Relaxed structures from a DFT study of interstitial H in amorphous In-Ga oxide (In:Ga = 2:1)

They can include metastable forms and reference structures, such as a clean host or a free molecule. Learned potentials proposed many of the starting structures, and made any amorphous part.

A periodic cell (Ga24HIn48O108, charge +1), relaxed in HSE06:
181
Lattice="13.109 0 0 0 13.109 0 0 0 13.109" pbc="T T T"
O 5.661 6.711 0.049
In 10.441 1.119 0.052
O 6.287 0.875 0.202
O 1.569 9.824 0.23
In 3.661 10.223 0.205
In 0.254 11.408 0.446
O 8.899 12.679 0.517
O 1.021 5.008 0.561
In 4.263 0.881 0.681
O 8.789 2.208 0.78
O 4.259 3.051 0.782
O 7.147 4.317 0.826
O 10.853 4.567 0.944
Ga 10.537 9.2 0.899
O 1.006 2.128 1.03
O 11.362 7.528 1.031
O 3.452 12.119 0.982
In 7.05 9.672 1.157
In 0.528 7.181 1.41
In 12.733 3.788 1.471
In 2.739 4.567 1.646
O 4.846 9.421 1.684
O 11.875 10.323 1.662
Ga 5.69 3.755 1.849
In 9.086 4.006 1.788
O 9.149 10.083 1.835
In 7.47 0.446 1.883
In 4.755 7.295 1.859
O 2.616 6.832 1.982
O 6.474 11.617 2.012
In 10.33 11.918 2.002
O 11.23 0.685 2.16
O 8.953 6.084 2.249
O 0.886 12.346 2.21
O 4.588 5.123 2.434
O 6.714 7.878 2.502
O 12.59 5.775 2.614
Ga 10.795 6.545 2.627
Ga 2.671 12.424 2.623
In 0.18 1.165 2.664
O 3.648 0.902 2.809
O 6.257 2.303 2.937
O 0.673 8.522 3.007
O 1.652 3.706 3.191
O 12.074 2.92 3.299
O 10.396 8.314 3.412
O 8.785 0.085 3.467
Ga 7.633 6.647 3.458
O 9.168 3.209 3.64
In 5.452 10.797 3.61
In 12.447 9.895 3.718
O 6.627 5.083 3.753
Ga 9.341 9.85 3.797
O 3.344 11.176 3.789
In 10.351 1.592 3.943
In 2.16 7.431 3.95
O 10.715 11.118 4.029
O 4.198 7.088 4.343
O 7.635 10.482 4.271
In 4.885 1.29 4.43
Ga 4.837 5.334 4.446
O 10.786 5.839 4.428
O 1.163 1.016 4.467
In 7.396 3.35 4.546
In 12.583 4.675 4.466
Ga 2.168 2.706 4.684
O 3.9 3.813 4.889
O 0.569 11.311 4.882
O 5.786 12.562 4.963
O 7.796 7.188 5.207
Ga 2.281 10.74 5.233
O 1.071 6.249 5.271
In 7.95 12.442 5.34
O 11.642 0.919 5.45
In 10.395 7.558 5.435
O 2.347 8.911 5.5
O 5.23 9.646 5.51
O 12.122 8.861 5.658
O 9.418 9.391 5.738
Ga 0.124 12.965 5.661
O 6.17 2.279 5.844
O 0.919 3.577 5.829
O 8.968 1.258 5.939
O 3.377 1.66 5.913
In 7.344 9.236 6.012
O 11.411 3.866 6.157
O 8.039 4.454 6.292
O 5.337 5.68 6.298
In 4.428 7.834 6.38
Ga 7.11 6.099 6.737
In 0.751 8.119 6.658
In 10.993 10.43 6.692
O 2.957 11.653 6.699
Ga 1.252 5.114 6.839
Ga 10.471 0.357 6.853
In 5.04 11.357 6.886
In 4.286 3.464 6.99
O 7.08 11.191 6.987
In 12.579 2.513 7.094
O 9.469 11.941 7.064
O 12.115 12.114 7.086
O 0.769 0.823 7.227
H 5.373 0.857 7.16
In 9.958 4.775 7.169
O 9.592 6.854 7.193
In 7.711 2.478 7.311
O 6.478 7.911 7.399
O 2.901 4.966 7.617
O 0.143 6.407 7.62
In 2.819 0.517 7.658
O 5.033 0.309 7.884
O 3.058 7.746 7.94
O 0.693 9.792 7.857
O 11.161 1.325 8.283
O 5.914 3.202 8.397
O 10.765 9.293 8.403
O 0.37 3.883 8.482
O 7.937 0.8 8.562
O 9.023 3.451 8.621
O 4.496 10.28 8.614
O 3.086 2.358 8.659
O 7.156 5.813 8.717
Ga 10.272 7.545 8.816
In 2.483 10.252 8.794
In 8.036 11.708 8.8
Ga 3.061 6.223 8.976
In 12.93 12.977 8.963
O 10.665 5.551 9.052
Ga 6.981 7.788 9.229
O 2.139 12.376 9.344
Ga 1.543 2.865 9.484
In 12.735 5.675 9.48
In 12.543 9.527 9.534
O 7.422 9.736 9.496
In 6.083 1.22 9.708
Ga 6.006 4.583 9.73
In 9.567 1.791 9.814
O 4.49 5.644 10.04
O 8.775 7.56 9.962
O 11.843 7.618 10.039
O 0.466 1.489 10.07
O 12.086 11.465 10.072
In 8.926 5.184 10.152
O 1.627 6.118 10.156
O 6.339 12.29 10.177
O 1.332 9.493 10.392
In 5.511 10.247 10.468
O 5.716 8.029 10.561
O 9.104 11.448 10.76
O 5.571 2.928 10.937
O 10.659 0.668 11.099
O 7.804 1.313 11.078
O 7.161 4.913 11.241
Ga 2.667 12.593 11.176
O 9.56 3.397 11.285
O 1.734 3.485 11.257
In 8.602 9.377 11.292
Ga 10.815 11.949 11.287
O 3.791 11.124 11.417
O 12.341 5.19 11.504
Ga 4.589 6.84 11.659
O 3.396 1.117 11.833
In 3.766 3.336 11.806
Ga 1.448 5.409 11.898
Ga 1.712 8.633 11.909
In 11.382 7.173 12.034
In 7.459 12.513 12.034
O 9.664 5.92 12.073
O 10.634 9.278 12.134
O 1.083 12.697 12.121
In 0.626 1.655 12.156
Ga 10.933 4.184 12.224
O 3.489 8.279 12.157
In 7.441 2.915 12.295
O 6.8 10.508 12.285
O 3.328 5.355 12.414
O 0.569 7.297 12.435
O 11.907 2.59 12.75
In 7.699 6.333 12.979
O 11.46 12.184 13.008
O 8.225 8.319 13.073

A periodic cell (Ga24HIn48O108, charge +1), relaxed in r2SCAN:
181
Lattice="13.109 0 0 0 13.109 0 0 0 13.109" pbc="T T T"
In 10.436 1.117 0.036
O 8.355 8.301 0.043
O 6.322 0.909 0.071
O 5.685 6.729 0.103
O 1.585 9.815 0.243
In 3.687 10.234 0.231
In 0.284 11.404 0.433
O 8.919 12.669 0.462
In 4.305 0.862 0.585
O 0.958 5.025 0.599
O 8.755 2.178 0.743
O 4.245 3.016 0.69
O 7.141 4.278 0.794
Ga 10.494 9.167 0.908
O 3.413 12.162 0.936
O 1.016 2.111 1.027
O 10.838 4.544 1.001
O 11.359 7.507 1.061
In 7.079 9.7 1.179
In 0.501 7.198 1.442
In 12.726 3.771 1.521
In 2.737 4.605 1.614
O 11.871 10.304 1.64
O 4.854 9.451 1.736
In 7.46 0.492 1.803
Ga 5.67 3.722 1.79
In 9.056 3.94 1.809
O 9.149 10.13 1.834
In 4.76 7.312 1.924
O 2.597 6.834 1.968
O 6.437 11.683 1.971
In 10.345 11.927 1.969
O 11.231 0.7 2.156
O 8.913 6.055 2.189
O 0.882 12.318 2.221
O 4.604 5.088 2.421
O 6.752 7.926 2.496
Ga 10.758 6.511 2.627
Ga 2.677 12.481 2.62
In 0.172 1.141 2.665
O 12.568 5.781 2.669
O 3.705 0.927 2.768
O 6.278 2.317 2.893
O 0.683 8.541 3.037
O 1.682 3.719 3.179
O 8.783 0.1 3.354
O 12.099 2.894 3.352
O 10.274 8.282 3.393
Ga 7.669 6.698 3.451
In 5.418 10.791 3.579
O 9.223 3.175 3.687
In 12.477 9.959 3.709
O 3.323 11.155 3.722
O 6.655 5.15 3.77
Ga 9.352 9.884 3.8
In 10.374 1.512 4.013
In 2.173 7.417 3.952
O 10.727 11.162 4.013
O 4.245 7.154 4.22
O 7.62 10.492 4.207
O 1.27 0.976 4.413
In 4.898 1.332 4.446
O 10.689 5.813 4.435
In 7.421 3.399 4.532
In 12.529 4.684 4.502
Ga 4.871 5.393 4.45
Ga 2.176 2.705 4.652
O 3.976 3.849 4.914
O 0.644 11.28 4.873
O 5.711 12.549 4.916
In 7.84 12.491 5.144
O 7.869 7.255 5.193
Ga 2.363 10.712 5.226
O 1.045 6.26 5.282
In 10.275 7.562 5.43
O 11.79 0.925 5.468
O 2.399 8.874 5.537
O 5.242 9.728 5.546
O 12.079 8.838 5.605
Ga 0.261 12.951 5.644
O 6.392 2.126 5.756
O 0.937 3.573 5.829
O 9.426 9.482 5.76
O 9.156 0.865 5.92
O 3.364 1.697 5.903
In 7.343 9.328 6.022
O 11.394 3.848 6.17
O 7.959 4.495 6.321
O 5.32 5.898 6.264
In 4.433 7.935 6.395
In 0.686 8.105 6.608
Ga 7.115 6.197 6.733
O 2.993 11.619 6.7
In 11.062 10.36 6.786
Ga 10.656 0.169 6.896
Ga 1.187 5.121 6.861
O 7.208 11.323 6.925
In 4.07 3.475 7.031
In 5.127 11.558 6.985
O 12.245 12.064 7.029
In 12.594 2.465 7.065
O 0.855 0.811 7.227
In 9.908 4.741 7.161
O 9.533 6.834 7.224
H 8.493 0.636 7.422
O 6.543 7.979 7.417
In 7.356 2.669 7.503
O 2.852 5.093 7.615
O 0.062 6.409 7.62
O 9.775 11.826 7.64
In 2.896 0.502 7.69
O 0.661 9.756 7.844
O 3.078 7.849 8.036
O 4.934 0.316 8.102
O 8.083 0.788 8.31
O 11.221 1.306 8.28
O 5.678 3.482 8.335
O 0.359 3.871 8.476
O 10.816 9.19 8.451
O 8.92 3.455 8.633
O 4.585 10.249 8.577
O 3.038 2.407 8.692
O 7.139 5.855 8.728
In 2.546 10.126 8.695
Ga 10.293 7.472 8.841
In 8.106 11.612 8.848
Ga 3.025 6.295 9.023
In 13.038 12.896 8.95
O 10.649 5.485 9.055
Ga 7.031 7.781 9.243
O 2.095 12.272 9.318
Ga 1.495 2.855 9.522
In 12.714 5.626 9.49
O 7.481 9.672 9.509
In 12.587 9.46 9.586
In 9.58 1.78 9.748
Ga 5.962 4.686 9.749
In 5.507 1.001 10.012
O 8.817 7.505 10.02
O 0.443 1.46 10.085
O 4.41 5.66 10.138
O 11.866 7.546 10.074
O 12.166 11.423 10.116
In 8.903 5.182 10.182
O 1.595 6.088 10.181
O 6.42 12.174 10.155
O 1.406 9.428 10.37
In 5.537 10.184 10.47
O 5.753 7.995 10.585
O 7.674 1.308 10.841
O 9.147 11.393 10.828
O 5.545 3.006 10.888
O 10.61 0.647 11.079
Ga 2.704 12.491 11.101
O 1.741 3.443 11.31
O 9.543 3.359 11.288
O 7.134 4.959 11.264
In 8.65 9.331 11.329
Ga 10.859 11.933 11.275
O 3.812 11.031 11.402
O 3.802 0.9 11.477
O 12.361 5.146 11.535
Ga 4.62 6.877 11.714
In 3.787 3.527 11.754
Ga 1.36 5.432 11.939
Ga 1.744 8.624 11.926
In 7.532 12.489 11.969
O 9.699 5.87 12.108
In 11.401 7.161 12.063
O 10.702 9.273 12.14
In 0.56 1.639 12.165
In 7.428 2.874 12.2
O 3.518 8.285 12.218
O 1.216 12.738 12.156
Ga 10.897 4.191 12.259
O 6.835 10.457 12.299
O 0.569 7.304 12.448
O 3.26 5.422 12.51
O 11.882 2.598 12.766
O 11.532 12.237 12.987
In 7.738 6.316 13.086

A periodic cell (Ga24HIn48O108, charge +1), relaxed in HSE06:
181
Lattice="13.109 0 0 0 13.109 0 0 0 13.109" pbc="T T T"
In 10.44 1.106 0.03
O 6.347 0.879 0.08
O 5.636 6.674 0.099
O 1.59 9.857 0.224
In 3.689 10.226 0.219
In 0.305 11.446 0.43
O 8.938 12.664 0.466
In 4.337 0.85 0.571
O 0.932 5.017 0.617
O 8.762 2.18 0.711
O 4.26 2.991 0.677
O 7.145 4.273 0.789
Ga 10.575 9.186 0.938
O 3.459 12.155 0.922
O 0.958 2.116 1.017
O 10.826 4.49 0.958
O 11.357 7.496 1.089
In 7.075 9.68 1.167
In 12.697 3.757 1.512
In 0.479 7.145 1.471
In 2.727 4.615 1.618
O 11.905 10.342 1.65
O 4.856 9.431 1.707
In 7.471 0.463 1.796
Ga 5.664 3.715 1.784
In 9.057 3.933 1.796
O 9.174 10.095 1.817
In 4.752 7.302 1.922
O 2.579 6.824 1.987
O 6.467 11.644 1.993
In 10.343 11.923 1.971
O 11.242 0.683 2.159
O 0.924 12.353 2.203
O 8.941 6.023 2.26
O 4.595 5.074 2.42
O 6.741 7.904 2.488
Ga 2.717 12.47 2.599
In 0.183 1.15 2.67
O 12.523 5.742 2.68
Ga 10.748 6.527 2.686
O 3.748 0.901 2.765
O 6.278 2.328 2.896
O 0.651 8.515 3.043
O 1.703 3.691 3.164
O 8.781 0.091 3.342
O 12.09 2.889 3.345
O 10.296 8.29 3.424
Ga 7.661 6.695 3.459
In 5.428 10.785 3.585
O 9.209 3.141 3.664
In 12.488 9.964 3.724
O 3.339 11.143 3.71
O 6.638 5.16 3.791
Ga 9.359 9.881 3.796
In 10.371 1.491 4.006
In 2.167 7.435 3.957
O 10.731 11.153 3.989
O 4.227 7.163 4.205
O 7.634 10.483 4.215
O 1.253 1.004 4.422
In 4.917 1.323 4.447
In 7.425 3.417 4.521
In 12.497 4.659 4.512
Ga 4.859 5.412 4.462
O 10.72 5.847 4.504
Ga 2.175 2.723 4.661
O 0.657 11.3 4.862
O 5.73 12.55 4.912
O 3.937 3.905 4.963
In 7.842 12.475 5.13
O 7.88 7.275 5.192
Ga 2.377 10.729 5.223
O 1.046 6.289 5.291
O 11.781 0.93 5.472
In 10.278 7.593 5.463
O 2.393 8.89 5.538
O 12.08 8.872 5.622
O 5.256 9.728 5.551
Ga 0.252 12.967 5.636
O 6.407 2.149 5.741
O 0.92 3.597 5.828
O 9.431 9.505 5.771
O 9.167 0.801 5.902
O 3.379 1.706 5.882
In 7.351 9.336 6.027
O 11.385 3.84 6.189
O 7.958 4.516 6.315
O 5.328 5.963 6.254
In 4.439 7.951 6.395
In 0.679 8.125 6.601
Ga 7.121 6.222 6.733
O 3.028 11.651 6.67
In 11.049 10.372 6.81
Ga 10.655 0.169 6.909
Ga 1.19 5.147 6.851
O 7.212 11.326 6.929
In 4.035 3.477 7.043
In 5.138 11.565 7.002
O 12.239 12.065 7.022
In 12.591 2.469 7.077
O 0.852 0.808 7.223
In 9.905 4.755 7.154
O 9.536 6.837 7.234
H 8.483 0.668 7.395
O 6.571 7.999 7.425
In 7.332 2.711 7.499
O 2.838 5.099 7.636
O 0.098 6.435 7.643
In 2.9 0.5 7.671
O 9.791 11.833 7.697
O 0.698 9.747 7.864
O 4.925 0.317 8.121
O 3.118 7.856 8.052
O 8.077 0.834 8.28
O 11.211 1.322 8.272
O 5.657 3.52 8.316
O 10.866 9.158 8.432
O 0.341 3.872 8.486
O 8.909 3.476 8.615
O 4.583 10.275 8.591
O 3.002 2.398 8.656
O 7.126 5.866 8.738
In 2.562 10.096 8.734
Ga 10.296 7.468 8.855
In 8.109 11.606 8.851
In 13.069 12.873 8.937
Ga 3.01 6.305 9.033
O 10.652 5.494 9.05
Ga 7.034 7.793 9.249
O 2.105 12.259 9.311
Ga 1.478 2.845 9.516
In 12.715 5.639 9.493
O 7.49 9.677 9.526
In 12.603 9.446 9.584
In 9.563 1.792 9.72
Ga 5.942 4.699 9.749
In 5.518 0.993 10.02
O 8.815 7.509 10.018
O 0.438 1.439 10.074
O 11.858 7.549 10.106
O 12.172 11.415 10.096
O 6.453 12.178 10.146
In 8.901 5.186 10.165
O 4.403 5.689 10.158
O 1.587 6.078 10.198
O 1.402 9.395 10.381
In 5.559 10.205 10.471
O 5.754 8.02 10.59
O 7.646 1.318 10.83
O 9.16 11.367 10.837
O 5.522 3.018 10.874
O 10.531 0.64 11.071
Ga 2.725 12.483 11.091
O 9.532 3.363 11.248
Ga 10.864 11.947 11.247
O 1.752 3.41 11.302
O 7.139 4.946 11.251
In 8.638 9.325 11.351
O 3.819 11.011 11.392
O 3.845 0.864 11.466
O 12.356 5.142 11.53
Ga 4.615 6.907 11.703
In 3.786 3.534 11.769
Ga 1.341 5.424 11.956
Ga 1.72 8.619 11.955
In 7.564 12.491 11.958
O 9.683 5.856 12.098
In 11.376 7.139 12.085
In 0.561 1.64 12.151
In 7.441 2.874 12.188
Ga 10.893 4.164 12.226
O 3.492 8.274 12.227
O 10.667 9.223 12.179
O 1.251 12.762 12.156
O 6.843 10.491 12.303
O 3.219 5.387 12.531
O 0.553 7.3 12.485
O 11.87 2.567 12.708
In 7.683 6.288 13.023
O 11.555 12.241 12.952
O 8.227 8.262 13.102

A periodic cell (Ga24HIn48O108, charge +1), relaxed in r2SCAN:
181
Lattice="13.109 0 0 0 13.109 0 0 0 13.109" pbc="T T T"
In 10.412 1.021 0.041
O 8.505 8.538 0.043
O 6.311 0.954 0.138
In 7.817 6.545 0.259
O 1.588 9.756 0.287
In 3.7 10.203 0.256
In 0.224 11.315 0.496
O 8.888 12.623 0.515
In 4.279 0.917 0.592
O 1.036 5.017 0.594
O 8.812 2.169 0.749
O 4.295 3.087 0.73
O 7.205 4.318 0.8
O 11.02 4.5 0.843
Ga 10.371 9.241 0.791
O 3.502 12.138 0.944
O 11.329 7.613 0.976
O 1.146 2.098 1.14
In 7.104 9.847 1.161
In 0.561 7.234 1.414
In 12.861 3.792 1.629
O 11.806 10.293 1.65
In 9.193 3.988 1.655
In 2.793 4.586 1.651
O 4.96 9.44 1.736
In 4.798 7.301 1.766
In 7.49 0.529 1.867
Ga 5.788 3.764 1.863
O 9.121 10.156 1.929
O 2.654 6.856 1.96
O 6.437 11.739 2.002
In 10.321 11.937 2.086
O 11.244 0.695 2.197
O 9.035 6.068 2.186
O 6.887 7.672 2.215
O 0.911 12.3 2.209
O 4.667 5.166 2.354
O 12.577 5.854 2.646
Ga 10.825 6.626 2.648
Ga 2.701 12.45 2.582
In 0.169 1.088 2.693
O 3.643 0.944 2.775
O 6.319 2.27 2.914
O 0.724 8.553 3.018
O 1.591 3.787 3.166
O 8.833 0.096 3.448
O 12.1 2.923 3.388
Ga 7.686 6.581 3.445
O 10.381 8.316 3.435
O 9.255 3.263 3.544
In 5.436 10.856 3.62
O 6.694 5.012 3.713
In 12.421 9.863 3.706
O 3.32 11.167 3.737
Ga 9.332 9.847 3.842
In 2.255 7.467 3.93
In 10.386 1.628 3.985
O 10.729 11.099 4.084
O 7.595 10.469 4.233
O 4.328 7.177 4.255
In 4.881 1.339 4.42
Ga 4.906 5.39 4.365
O 10.717 5.846 4.427
O 1.1 1.02 4.521
In 12.5 4.722 4.542
Ga 2.104 2.743 4.647
In 7.552 3.293 4.595
O 3.845 3.931 4.73
O 0.526 11.307 4.851
O 5.787 12.614 4.929
O 7.794 7.219 5.147
Ga 2.249 10.752 5.192
O 1.157 6.278 5.265
In 7.956 12.456 5.272
In 10.305 7.538 5.489
O 2.389 8.916 5.509
O 5.218 9.742 5.526
O 11.544 0.921 5.592
O 12.081 8.814 5.635
Ga 0.04 12.935 5.739
O 8.79 1.505 5.838
O 6.088 2.431 5.8
O 0.869 3.61 5.817
O 9.382 9.396 5.766
O 3.321 1.808 5.863
In 7.312 9.322 6.045
O 11.357 3.902 6.224
O 5.329 5.7 6.245
O 7.975 4.476 6.317
In 4.424 7.924 6.365
In 0.713 8.062 6.581
In 11.008 10.478 6.646
Ga 7.119 6.135 6.714
O 2.908 11.648 6.655
O 9.54 12.013 6.716
In 4.406 3.583 6.781
Ga 1.32 5.11 6.806
In 5.036 11.523 6.916
Ga 10.118 0.613 6.962
O 7.1 11.278 6.993
In 12.553 2.504 7.105
O 9.468 6.826 7.238
O 12.305 11.972 7.179
O 0.775 0.858 7.264
In 9.838 4.708 7.262
O 6.463 7.939 7.356
In 2.826 0.54 7.535
In 7.456 2.381 7.463
O 0.125 6.324 7.575
O 2.915 4.845 7.655
O 0.7 9.667 7.841
O 4.88 0.288 7.92
O 3.08 7.67 7.95
O 11.149 1.393 8.3
O 8.441 0.704 8.36
O 5.75 3.255 8.384
O 10.793 9.244 8.359
O 4.52 10.22 8.531
O 0.385 3.775 8.576
O 8.818 3.47 8.685
O 7.109 5.883 8.697
In 2.506 10.136 8.708
Ga 10.233 7.533 8.828
In 7.937 11.827 8.84
O 3.083 2.123 8.963
Ga 3.082 6.147 8.985
In 13.035 12.832 8.96
O 10.633 5.548 9.093
Ga 6.966 7.799 9.192
O 2.069 12.238 9.324
In 12.734 5.616 9.436
O 7.393 9.782 9.447
In 12.566 9.449 9.527
Ga 1.491 2.725 9.612
Ga 6.062 4.581 9.641
In 9.598 1.839 9.803
In 4.958 1.082 9.853
O 8.744 7.605 9.986
O 4.477 5.534 10.117
O 1.633 6.053 10.146
O 11.802 7.573 10.115
O 12.144 11.37 10.15
O 0.333 1.386 10.222
O 6.235 12.397 10.178
In 8.946 5.203 10.312
O 1.382 9.402 10.374
In 5.489 10.273 10.414
O 5.654 8.051 10.477
O 9.087 11.534 10.722
H 11.724 0.92 10.878
O 10.819 0.568 11.002
O 5.492 2.781 10.967
O 8.083 1.284 11.14
O 7.142 4.699 11.149
Ga 2.609 12.372 11.132
O 9.821 3.433 11.221
In 8.584 9.446 11.224
O 1.801 3.411 11.368
O 3.747 10.946 11.398
Ga 10.841 11.587 11.412
O 12.449 5.121 11.493
O 3.567 0.834 11.595
Ga 4.644 6.892 11.625
In 3.863 3.661 11.761
Ga 1.403 5.433 11.92
Ga 1.765 8.616 11.922
In 7.445 12.579 11.97
In 11.404 7.013 12.08
O 10.646 9.672 12.051
Ga 11.232 3.921 12.206
O 9.539 6.04 12.189
O 6.794 10.52 12.249
O 1.146 12.592 12.206
In 0.823 1.554 12.293
In 7.332 2.823 12.253
O 3.533 8.261 12.276
O 0.582 7.278 12.427
O 3.297 5.516 12.478
O 12.024 2.346 12.782
O 11.492 12.236 13.036
O 5.77 6.749 13.065

A periodic cell (Ga24HIn48O108, charge +1), relaxed in HSE06:
181
Lattice="13.109 0 0 0 13.109 0 0 0 13.109" pbc="T T T"
O 8.491 8.549 0.042
O 6.338 0.924 0.133
In 3.716 10.164 0.23
In 7.833 6.559 0.308
O 1.615 9.77 0.259
In 0.21 11.296 0.48
O 8.862 12.576 0.532
In 4.32 0.879 0.578
O 0.981 5.039 0.645
O 4.327 3.037 0.731
O 8.797 2.133 0.844
O 7.224 4.293 0.802
O 11.048 4.403 0.832
Ga 10.364 9.232 0.779
O 3.543 12.105 0.89
O 11.297 7.596 1.001
O 0.986 2.069 1.109
In 7.117 9.875 1.146
In 0.531 7.162 1.48
In 2.812 4.632 1.599
O 11.811 10.295 1.627
In 12.878 3.784 1.704
In 9.219 3.957 1.672
In 4.813 7.292 1.701
O 5.002 9.411 1.67
In 7.506 0.523 1.879
Ga 5.788 3.756 1.85
O 9.129 10.158 1.923
O 2.662 6.885 1.969
O 6.436 11.734 2.012
In 10.351 11.942 2.009
O 11.269 0.647 2.246
O 9.046 6.032 2.211
O 6.899 7.615 2.177
O 0.948 12.277 2.175
O 4.681 5.173 2.333
Ga 2.738 12.402 2.518
O 3.681 0.883 2.742
In 0.16 1.03 2.696
O 12.512 5.829 2.722
Ga 10.793 6.658 2.701
O 6.304 2.286 2.93
O 0.691 8.559 3.017
O 1.642 3.738 3.078
O 12.071 2.916 3.417
O 8.798 0.105 3.48
Ga 7.69 6.581 3.456
O 10.35 8.339 3.47
O 9.257 3.256 3.583
In 5.455 10.889 3.641
O 6.68 5.037 3.74
In 12.422 9.908 3.71
O 3.335 11.118 3.68
Ga 9.34 9.903 3.841
In 10.369 1.581 3.924
In 2.318 7.612 3.906
O 10.735 11.135 4.045
O 4.363 7.261 4.235
O 7.606 10.511 4.249
Ga 4.896 5.469 4.341
In 4.878 1.346 4.398
O 1.061 1.078 4.528
O 10.652 5.898 4.492
Ga 2.062 2.81 4.629
In 7.542 3.322 4.604
In 12.308 4.659 4.589
O 3.75 4.111 4.775
O 0.536 11.353 4.842
O 5.782 12.646 4.923
O 7.811 7.267 5.137
Ga 2.27 10.822 5.175
O 1.268 6.444 5.269
In 7.936 12.501 5.31
In 10.269 7.603 5.527
O 2.406 9 5.532
O 5.229 9.778 5.535
O 11.51 0.906 5.557
O 12.062 8.876 5.64
Ga 0.029 12.974 5.735
O 3.321 1.904 5.797
O 6.055 2.485 5.783
O 0.825 3.717 5.789
O 9.382 9.469 5.793
O 8.711 1.459 5.894
In 7.312 9.378 6.046
O 5.335 5.797 6.232
O 11.316 3.898 6.296
O 7.953 4.512 6.314
In 4.446 7.957 6.373
In 0.692 8.126 6.546
O 2.959 11.805 6.543
In 4.424 3.701 6.731
Ga 1.4 5.236 6.685
Ga 7.134 6.189 6.702
In 10.995 10.504 6.715
Ga 10.148 0.652 6.908
In 5.025 11.563 6.923
O 9.521 12.049 6.879
O 7.084 11.326 6.989
In 12.573 2.547 7.165
O 12.305 12 7.184
O 0.772 0.874 7.266
In 9.784 4.707 7.299
O 9.457 6.832 7.254
O 6.492 7.994 7.346
In 2.85 0.631 7.446
In 7.383 2.387 7.484
O 0.197 6.353 7.582
O 2.9 4.878 7.663
O 4.876 0.33 7.91
O 0.753 9.662 7.881
O 3.162 7.706 8.016
O 11.04 1.546 8.219
O 5.696 3.344 8.361
O 10.862 9.183 8.352
O 8.262 0.778 8.501
O 4.536 10.262 8.521
O 8.732 3.507 8.702
O 0.34 3.72 8.677
O 7.094 5.944 8.691
In 2.564 9.983 8.803
In 7.987 11.852 8.815
Ga 10.238 7.507 8.852
O 3.046 2.071 8.994
Ga 3.058 6.155 9.012
In 0.077 12.681 8.955
O 10.628 5.547 9.099
Ga 6.994 7.846 9.175
O 2.121 12.121 9.342
In 12.748 5.595 9.419
O 7.425 9.815 9.43
In 12.612 9.355 9.546
Ga 6.068 4.643 9.608
Ga 1.46 2.656 9.657
In 9.586 1.869 9.766
In 4.903 1.037 9.855
O 8.75 7.624 9.995
O 0.338 1.264 10.197
O 4.482 5.582 10.151
O 1.631 6.004 10.187
O 11.801 7.526 10.157
O 12.22 11.27 10.152
O 6.257 12.428 10.199
In 8.954 5.201 10.35
O 1.416 9.228 10.385
In 5.536 10.318 10.385
O 5.692 8.11 10.466
H 11.745 0.843 10.705
O 9.102 11.513 10.706
O 10.851 0.466 10.792
O 5.491 2.698 10.984
O 7.143 4.627 11.11
Ga 2.629 12.313 11.148
O 9.853 3.452 11.177
In 8.597 9.449 11.225
O 8.368 1.25 11.404
O 1.78 3.313 11.411
O 3.76 10.866 11.371
Ga 10.875 11.555 11.356
O 12.463 5.081 11.493
O 3.604 0.752 11.595
Ga 4.717 6.929 11.576
In 3.855 3.576 11.774
Ga 1.376 5.355 11.949
Ga 1.764 8.536 11.984
In 7.448 12.55 11.969
In 11.42 6.949 12.119
O 10.637 9.665 12.05
Ga 11.268 3.852 12.194
O 9.523 6.046 12.214
O 6.811 10.521 12.234
O 1.163 12.545 12.211
In 0.702 1.461 12.29
In 7.304 2.795 12.274
O 3.535 8.169 12.312
O 3.246 5.375 12.542
O 0.55 7.248 12.496
O 11.897 2.196 12.638
In 10.209 0.986 12.895
O 5.792 6.693 13.026
O 11.469 12.254 12.984
